Relaxed structures from a DFT study of C on Si's site next to interstitial H in SiGe (F-43m); an ordered alloy

They can include metastable forms, forms that only their symmetry keeps from distorting, and reference structures, such as a clean host or a free molecule. Many lattices were held, and may come from another functional. Learned potentials proposed many of the starting structures, and made any amorphous part.

A supercell with the defect (1 C, 108 Ge, 1 H and 107 Si atoms, net moment 1 μB), relaxed in HSE06:
217
Lattice="-0.0001 0 -16.6403 16.6402 0 0.0001 0 -16.6402 0" pbc="T T T"
Ge 5.579 -16.614 -16.614
Ge 8.338 -13.856 -16.636
Ge 2.8 -13.834 -16.613
Ge 5.558 -11.076 -16.636
Si 12.5 -15.261 -15.261
Si 9.723 -12.474 -15.25
Si 15.265 -12.49 -15.259
Si 1.389 -9.701 -15.253
Si 6.939 -9.69 -15.25
Si 12.488 -9.706 -15.256
Si 4.153 -6.913 -15.261
Si 9.707 -6.925 -15.256
Si 15.261 -6.92 -15.26
Si 12.495 -4.152 -15.261
Si 1.388 -4.061 -15.326
Si 6.923 -4.149 -15.259
Si 9.713 -1.385 -15.254
Si 15.354 -1.385 -15.326
Si 1.432 -15.237 -15.238
Si 6.961 -15.235 -15.235
Si 4.18 -12.452 -15.234
Si 4.175 -1.343 -15.239
Ge 8.337 -16.636 -13.857
Ge 0.012 -13.871 -13.872
Ge 5.56 -13.854 -13.854
Ge 11.113 -13.871 -13.871
Ge 2.778 -11.076 -13.856
Ge 8.327 -11.086 -13.867
Ge 13.874 -11.101 -13.876
Ge 0 -8.311 -13.873
Ge 5.543 -8.3 -13.871
Ge 11.093 -8.32 -13.875
Ge 2.763 -5.49 -13.92
Ge 8.313 -5.539 -13.875
Ge 13.87 -5.543 -13.87
Ge 0.004 -2.769 -13.863
Ge 5.542 -2.762 -13.872
Ge 11.104 -2.772 -13.873
Ge 13.924 -0.011 -13.921
Ge 2.8 -16.614 -13.835
Si 9.723 -15.251 -12.475
Si 15.265 -15.259 -12.491
Si 4.179 -15.234 -12.452
Si 1.396 -12.484 -12.484
Si 6.943 -12.47 -12.47
Si 12.488 -12.481 -12.481
Si 4.163 -9.69 -12.474
Si 9.71 -9.703 -12.48
Si 15.258 -9.71 -12.488
Si 1.388 -6.902 -12.509
Si 6.933 -6.925 -12.481
Si 12.48 -6.934 -12.489
Si 9.704 -4.154 -12.489
Si 15.256 -4.158 -12.481
Si 4.155 -4.149 -12.491
Si 1.395 -1.378 -12.48
Si 6.929 -1.377 -12.484
Si 12.512 -1.384 -12.51
Ge 5.557 -16.636 -11.076
Ge 2.778 -13.856 -11.076
Ge 8.327 -13.867 -11.086
Ge 13.874 -13.877 -11.102
Ge 0.002 -11.107 -11.106
Ge 5.547 -11.086 -11.086
Ge 11.096 -11.095 -11.095
Ge 2.769 -8.298 -11.103
Ge 8.318 -8.318 -11.095
Ge 13.865 -8.327 -11.107
Ge 0.001 -5.544 -11.097
Ge 5.538 -5.539 -11.101
Ge 11.087 -5.549 -11.107
Ge 2.775 -2.769 -11.092
Ge 8.307 -2.771 -11.106
Ge 13.87 -2.772 -11.097
Ge 0.005 0.001 -11.092
Ge 11.115 -0.004 -11.104
Si 1.389 -15.253 -9.701
Si 6.939 -15.25 -9.69
Si 12.488 -15.257 -9.707
Si 4.163 -12.474 -9.69
Si 9.71 -12.48 -9.703
Si 15.258 -12.489 -9.71
Si 1.39 -9.721 -9.721
Si 6.934 -9.703 -9.703
Si 12.481 -9.709 -9.709
Si 4.157 -6.925 -9.706
Si 9.704 -6.932 -9.709
Si 15.253 -6.941 -9.721
Si 1.387 -4.158 -9.708
Si 6.925 -4.155 -9.709
Si 12.473 -4.161 -9.721
Si 4.16 -1.385 -9.701
Si 9.693 -1.383 -9.721
Si 15.256 -1.386 -9.707
Ge 0.001 -13.873 -8.31
Ge 5.543 -13.871 -8.3
Ge 11.093 -13.876 -8.32
Ge 2.77 -11.103 -8.299
Ge 8.318 -11.095 -8.318
Ge 13.865 -11.107 -8.327
Ge 5.539 -8.32 -8.32
Ge 11.09 -8.324 -8.324
Ge 16.634 -8.345 -8.345
Ge 13.858 -5.556 -8.339
Ge 2.77 -5.543 -8.316
Ge 8.307 -5.549 -8.326
Ge 5.54 -2.772 -8.309
Ge 11.069 -2.779 -8.344
Ge 16.638 -2.776 -8.32
Ge 2.772 -0.002 -8.31
Ge 8.31 -0.004 -8.298
Ge 13.87 -0.003 -8.317
Si 1.384 -6.966 -6.967
Si 15.243 -4.17 -6.951
Si 12.447 -1.388 -6.966
Si 4.153 -15.261 -6.913
Si 9.707 -15.257 -6.926
Si 15.261 -15.261 -6.92
Si 1.389 -12.509 -6.902
Si 6.933 -12.481 -6.926
Si 12.48 -12.49 -6.934
Si 4.157 -9.706 -6.925
Si 9.704 -9.709 -6.932
Si 15.253 -9.721 -6.941
Si 6.924 -6.934 -6.934
Si 12.475 -6.938 -6.938
Si 4.152 -4.152 -6.919
Si 9.693 -4.161 -6.941
Si 1.383 -1.39 -6.928
Si 6.904 -1.384 -6.901
Ge 13.858 -8.34 -5.556
Ge 11.074 -5.555 -5.556
Ge 16.622 -5.596 -5.596
Ge 13.818 -2.791 -5.596
Ge 2.763 -13.919 -5.49
Ge 8.312 -13.876 -5.54
Ge 13.87 -13.87 -5.543
Ge 0.001 -11.098 -5.544
Ge 5.538 -11.101 -5.54
Ge 11.087 -11.107 -5.549
Ge 2.77 -8.315 -5.543
Ge 8.307 -8.326 -5.549
Ge 5.543 -5.543 -5.543
Ge 2.761 -2.766 -5.524
Ge 8.316 -2.772 -5.544
Ge 0.008 -0.011 -5.525
Ge 5.493 -0.01 -5.489
Ge 11.097 -0.003 -5.543
Si 12.494 -15.261 -4.153
Si 9.704 -12.489 -4.155
Si 15.256 -12.481 -4.158
Si 1.387 -9.707 -4.159
Si 6.925 -9.71 -4.155
Si 12.473 -9.721 -4.161
Si 15.243 -6.951 -4.171
Si 4.153 -6.92 -4.152
Si 9.693 -6.941 -4.161
Si 1.376 -4.224 -4.223
Si 6.932 -4.158 -4.158
Si 12.463 -4.17 -4.171
Si 9.706 -1.386 -4.158
Si 15.192 -1.398 -4.222
Si 1.389 -15.325 -4.062
Si 6.923 -15.259 -4.149
Si 4.155 -12.49 -4.149
Si 4.087 -1.385 -4.06
Ge 16.395 -3.02 -3.019
Ge 0.004 -13.863 -2.77
Ge 5.542 -13.871 -2.761
Ge 11.104 -13.873 -2.773
Ge 2.775 -11.092 -2.768
Ge 8.307 -11.107 -2.772
Ge 13.87 -11.097 -2.772
Ge 5.541 -8.311 -2.773
Ge 11.069 -8.345 -2.779
Ge 16.638 -8.321 -2.775
Ge 13.817 -5.596 -2.792
Ge 2.762 -5.526 -2.765
Ge 8.316 -5.544 -2.772
Ge 5.55 -2.769 -2.769
Ge 11.093 -2.775 -2.775
Ge 8.322 0.002 -2.768
Ge 13.889 -0.012 -2.766
Ge 2.705 -0.067 -2.524
H 1 -1.769 -1.773
Si 9.713 -15.253 -1.384
Si 15.352 -15.325 -1.385
Si 1.395 -12.48 -1.378
Si 6.93 -12.484 -1.377
Si 12.511 -12.509 -1.384
Si 4.161 -9.701 -1.384
Si 9.692 -9.721 -1.383
Si 15.255 -9.707 -1.386
Si 12.447 -6.966 -1.389
Si 1.384 -6.929 -1.39
Si 6.904 -6.902 -1.385
Si 9.706 -4.158 -1.386
Si 15.191 -4.224 -1.397
Si 4.088 -4.061 -1.385
Si 6.934 -1.378 -1.378
Si 12.486 -1.39 -1.39
Si 4.176 -15.237 -1.341
C 1.639 -1.132 -1.134
Ge 2.703 -2.524 -0.07
Ge 0.25 -0.067 -0.068
Ge 13.923 -13.919 -0.01
Ge 0.005 -11.092 0.002
Ge 11.115 -11.103 -0.004
Ge 2.772 -8.311 -0.001
Ge 8.311 -8.298 -0.004
Ge 13.87 -8.316 -0.003
Ge 0.008 -5.526 -0.011
Ge 5.494 -5.49 -0.01
Ge 11.098 -5.543 -0.003
Ge 8.322 -2.768 0.001
Ge 13.89 -2.766 -0.012
Ge 11.103 -0.001 -0.002
